Relaxed structures: Fm-3m Al(100) on Pnma Ca2GeO4(100)

9 cells of Al(100) on 2 of Ca2GeO4(100), with [02-1] along [01-1]; the film is strained by +4.4% and −4.6% in the plane and +0.7% along its normal. The learned potential PET-MAD placed the film on the substrate, for up to three pairs of terminations. DFT then relaxed up to 6 Å on each side of the interface, with the rest of the substrate held and the rest of the film rigid, and the same atoms of each slab alone.

The interface (Al54Ca32Ge16O64), relaxed in r2SCAN+rVV10:
166
Lattice="5.2371 6.7692 0 -5.2371 6.7692 0 0 0 48" pbc="T T F"
Ca -2.446 8.462 6.959
Ca 2.791 8.462 6.959
O -1.52 3.599 7.34
O -1.52 6.556 7.344
O 3.717 6.556 7.344
O -1.519 10.368 7.34
Ge -2.183 5.076 8.049
Ge 3.054 5.076 8.049
O -3.9 5.077 8.248
O 1.338 5.077 8.248
O -3.752 8.459 8.653
O 1.485 8.459 8.653
Ca 0.047 3.426 9.152
Ca -5.19 6.723 9.156
Ca 0.047 6.723 9.156
Ca 0.047 10.196 9.152
O -1.42 5.074 9.677
O 3.817 5.074 9.677
O -1.231 1.692 10.164
O -1.231 8.461 10.164
Ge -2.966 8.46 10.282
Ge 2.271 8.46 10.282
O 1.502 3.083 11.032
O -3.733 7.068 11.033
O 1.504 7.068 11.033
O 1.502 9.852 11.032
Ca -2.638 5.076 11.616
Ca 2.599 5.076 11.616
Ca -0.042 1.692 12.297
Ca -0.042 8.461 12.297
O -1.132 3.677 12.938
O -1.132 6.477 12.938
O 4.105 6.477 12.938
O -1.132 10.446 12.938
O -3.851 5.077 13.748
Ge -0.36 5.077 13.708
O 1.386 5.077 13.748
Ge -0.36 11.846 13.708
O 1.111 1.692 14.274
O 1.111 8.461 14.274
Ca -2.619 3.385 14.802
Ca 2.619 3.385 14.802
Ca -2.619 6.769 14.802
Ca 2.619 6.769 14.802
O -1.111 5.077 15.33
O -1.111 11.846 15.33
Ge 0.36 1.692 15.896
O -1.386 8.461 15.857
Ge 0.36 8.461 15.896
O 3.851 8.461 15.857
O 1.132 3.092 16.666
O -4.105 7.061 16.666
O 1.132 7.061 16.666
O 1.132 9.861 16.666
Ca 0.042 5.077 17.308
Ca 0.042 11.846 17.308
Ca -2.577 8.461 17.974
Ca 2.66 8.461 17.974
O -1.487 3.677 18.616
O -1.487 6.477 18.616
O 3.75 6.477 18.616
O -1.487 10.446 18.616
Ge -2.258 5.077 19.386
O 1.232 5.077 19.425
Ge 2.979 5.077 19.386
O 1.232 11.846 19.425
O -3.729 8.461 19.952
O 1.508 8.461 19.952
Ca 0 0 20.48
Ca 0 3.385 20.48
Ca 0 6.769 20.48
Ca 0 10.154 20.48
O -1.508 5.077 21.007
O 3.729 5.077 21.007
O -1.232 1.692 21.534
O -1.232 8.461 21.534
Ge -2.979 8.461 21.573
Ge 2.258 8.461 21.573
O 1.487 3.092 22.343
O -3.75 7.061 22.343
O 1.487 7.061 22.343
O 1.487 9.861 22.343
Ca -2.66 5.077 22.985
Ca 2.577 5.077 22.985
Ca -0.045 1.705 23.641
Ca -0.038 8.488 23.671
O -1.149 3.688 24.274
O -1.102 6.481 24.25
O 4.126 6.465 24.275
O -1.131 10.453 24.31
Ge -0.353 5.076 25.007
O -3.851 5.07 25.089
O 1.386 5.071 25.108
Ge -0.354 11.848 25.072
O 1.207 1.753 25.545
O 1.121 8.551 25.718
Ca 2.628 6.812 26.047
Ca -2.606 6.792 26.123
Ca -2.623 3.432 26.198
Ca -2.566 10.136 26.185
O -1.11 5.104 26.632
O -1.129 11.853 26.692
O 3.868 8.494 26.878
Ge 0.329 1.605 27.08
O -1.349 8.41 27.11
Ge 0.349 8.482 27.312
O -4.264 6.91 27.751
O 1.03 3.03 27.971
O 1.218 7.031 27.982
O 0.967 9.875 28.259
Ca -0.048 5.102 28.52
Ca -0.144 12.053 28.717
Al 2.208 7.129 29.604
Al 1.262 2.711 29.755
Al 1.224 9.598 30.167
Al -1.278 2.291 30.587
Al -2.309 5.049 30.876
Al -1.504 9.196 30.916
Al 2.122 4.829 30.952
Al -0.017 6.885 31.083
Al -3.781 7.329 31.081
Al -0.665 0.992 32.9
Al 1.608 2.646 32.919
Al -2.45 3.252 32.906
Al -0.15 4.817 32.874
Al -4.19 5.476 32.935
Al -1.319 11.01 32.942
Al 2.149 6.502 32.995
Al -1.883 7.132 33.016
Al 0.416 8.756 32.975
Al -0.425 2.957 34.865
Al 1.914 4.507 34.903
Al -2.177 5.195 34.899
Al 0.157 6.741 34.887
Al -3.925 7.466 34.899
Al -1.606 9.036 34.91
Al 4.227 6.007 34.957
Al 2.475 8.264 34.953
Al 0.719 10.521 34.964
Al -0.719 1.101 36.933
Al 1.609 2.606 36.933
Al -2.464 3.358 36.933
Al -0.137 4.862 36.933
Al -4.21 5.614 36.933
Al 2.191 6.366 36.933
Al -1.882 7.118 36.933
Al 0.445 8.623 36.933
Al -1.3 10.879 36.933
Al -0.432 2.982 38.949
Al 1.896 4.487 38.949
Al -2.178 5.239 38.949
Al 4.223 5.991 38.949
Al 0.15 6.743 38.949
Al -3.923 7.495 38.949
Al 2.478 8.247 38.949
Al -1.596 8.999 38.949
Al 0.732 10.504 38.949
Al -0.72 1.101 40.994
Al 1.608 2.605 40.994
Al -2.466 3.357 40.994
Al -0.138 4.861 40.994
Al -4.211 5.614 40.994
Al 2.19 6.366 40.994
Al -1.884 7.118 40.994
Al 0.444 8.622 40.994
Al -1.302 10.879 40.994

The strained slab of Fm-3m Al(100) alone (Al54), relaxed in r2SCAN+rVV10:
54
Lattice="5.2371 6.7692 0 -5.2371 6.7692 0 0 0 24" pbc="T T F"
Al -0.439 2.99 6.925
Al 1.888 4.495 6.925
Al -2.185 5.247 6.925
Al 4.216 5.999 6.925
Al 0.143 6.751 6.925
Al -3.931 7.503 6.925
Al 2.47 8.255 6.925
Al -1.603 9.008 6.925
Al 0.724 10.512 6.925
Al -0.73 1.11 8.976
Al 1.598 2.615 8.976
Al -2.475 3.367 8.976
Al -0.148 4.871 8.976
Al -4.221 5.623 8.976
Al 2.18 6.375 8.976
Al -1.893 7.127 8.976
Al 0.434 8.632 8.976
Al -1.312 10.888 8.976
Al -0.438 2.991 10.957
Al 1.89 4.495 10.957
Al -2.183 5.247 10.957
Al 4.217 5.999 10.957
Al 0.144 6.751 10.957
Al -3.929 7.503 10.957
Al 2.472 8.256 10.957
Al -1.602 9.008 10.957
Al 0.726 10.512 10.957
Al -0.728 1.111 13.011
Al 1.6 2.615 13.011
Al -2.474 3.367 13.011
Al -0.146 4.872 13.011
Al -4.219 5.624 13.011
Al 2.182 6.376 13.011
Al -1.892 7.128 13.011
Al 0.436 8.632 13.011
Al -1.31 10.889 13.011
Al -0.441 2.992 15.028
Al 1.886 4.496 15.028
Al -2.187 5.248 15.028
Al 4.214 6 15.028
Al 0.141 6.753 15.028
Al -3.933 7.505 15.028
Al 2.468 8.257 15.028
Al -1.605 9.009 15.028
Al 0.723 10.513 15.028
Al -0.729 1.11 17.072
Al 1.599 2.615 17.072
Al -2.475 3.367 17.072
Al -0.147 4.871 17.072
Al -4.221 5.623 17.072
Al 2.18 6.375 17.072
Al -1.893 7.127 17.072
Al 0.435 8.632 17.072
Al -1.311 10.888 17.072
